Relaxed structures: YRu2RhB2

In YRu2RhB2, every Y atom was replaced by Sc, La or Lu. Each began in the structure of YRu2RhB2, and the atoms and the lattice relaxed within its symmetry.

YRu2RhB2 (Cmmm), relaxed in PBEsol (our DFT code):
{"group": "Cmmm", "cell": {"a": 5.509, "b": 9.357, "c": 2.99}, "sites": [["B", "4i", 0, 0.3276, 0], ["Rh", "2c", 0, 0.5, 0.5], ["Ru", "4f", 0.25, 0.25, 0.5], ["Y", "2a", 0, 0, 0]]}

YRu2RhB2 (Cmmm), relaxed in BLYP (VASP):
{"group": "Cmmm", "cell": {"a": 5.652, "b": 9.568, "c": 3.067}, "sites": [["B", "4i", 0, 0.3257, 0], ["Rh", "2c", 0, 0.5, 0.5], ["Ru", "4f", 0.25, 0.25, 0.5], ["Y", "2a", 0, 0, 0]]}

ScRu2RhB2 (Cmmm), unstable to distortion according to a learned potential, relaxed in PBEsol (our DFT code):
{"group": "Cmmm", "cell": {"a": 5.467, "b": 9.227, "c": 2.942}, "sites": [["B", "4i", 0, 0.3275, 0], ["Rh", "2c", 0, 0.5, 0.5], ["Ru", "4f", 0.25, 0.25, 0.5], ["Sc", "2a", 0, 0, 0]]}

ScRu2RhB2 (Cmmm), unstable to distortion according to a learned potential, relaxed in BLYP (VASP):
{"group": "Cmmm", "cell": {"a": 5.614, "b": 9.43, "c": 3.007}, "sites": [["B", "4i", 0, 0.3258, 0], ["Rh", "2c", 0, 0.5, 0.5], ["Ru", "4f", 0.25, 0.25, 0.5], ["Sc", "2a", 0, 0, 0]]}

LaRu2RhB2 (Cmmm), relaxed in PBEsol (our DFT code):
{"group": "Cmmm", "cell": {"a": 5.602, "b": 9.531, "c": 2.983}, "sites": [["B", "4i", 0, 0.3277, 0], ["La", "2a", 0, 0, 0], ["Rh", "2c", 0, 0.5, 0.5], ["Ru", "4f", 0.25, 0.25, 0.5]]}

LaRu2RhB2 (Cmmm), relaxed in BLYP (VASP):
{"group": "Cmmm", "cell": {"a": 5.745, "b": 9.767, "c": 3.08}, "sites": [["B", "4i", 0, 0.3258, 0], ["La", "2a", 0, 0, 0], ["Rh", "2c", 0, 0.5, 0.5], ["Ru", "4f", 0.25, 0.25, 0.5]]}

LuRu2RhB2 (Cmmm), relaxed in PBEsol (our DFT code):
{"group": "Cmmm", "cell": {"a": 5.487, "b": 9.293, "c": 2.979}, "sites": [["B", "4i", 0, 0.3275, 0], ["Lu", "2a", 0, 0, 0], ["Rh", "2c", 0, 0.5, 0.5], ["Ru", "4f", 0.25, 0.25, 0.5]]}

LuRu2RhB2 (Cmmm), relaxed in BLYP (VASP):
{"group": "Cmmm", "cell": {"a": 5.637, "b": 9.51, "c": 3.052}, "sites": [["B", "4i", 0, 0.3256, 0], ["Lu", "2a", 0, 0, 0], ["Rh", "2c", 0, 0.5, 0.5], ["Ru", "4f", 0.25, 0.25, 0.5]]}

LaRu2RhB2 (Cmmm), held on the lattice of YRu2RhB2, relaxed in r2SCAN (our DFT code):
{"group": "Cmmm", "cell": {"a": 5.542, "b": 9.391, "c": 3.011}, "sites": [["B", "4i", 0, 0.327, 0], ["La", "2a", 0, 0, 0], ["Rh", "2c", 0, 0.5, 0.5], ["Ru", "4f", 0.25, 0.25, 0.5]]}

LaRu2RhB2 (Cmmm), held on the lattice of YRu2RhB2, relaxed in PBEsol (our DFT code):
{"group": "Cmmm", "cell": {"a": 5.509, "b": 9.357, "c": 2.99}, "sites": [["B", "4i", 0, 0.3279, 0], ["La", "2a", 0, 0, 0], ["Rh", "2c", 0, 0.5, 0.5], ["Ru", "4f", 0.25, 0.25, 0.5]]}

LaRu2RhB2 (Cmmm), held on the lattice of YRu2RhB2, relaxed in BLYP (VASP):
{"group": "Cmmm", "cell": {"a": 5.652, "b": 9.568, "c": 3.067}, "sites": [["B", "4i", 0, 0.3263, 0], ["La", "2a", 0, 0, 0], ["Rh", "2c", 0, 0.5, 0.5], ["Ru", "4f", 0.25, 0.25, 0.5]]}
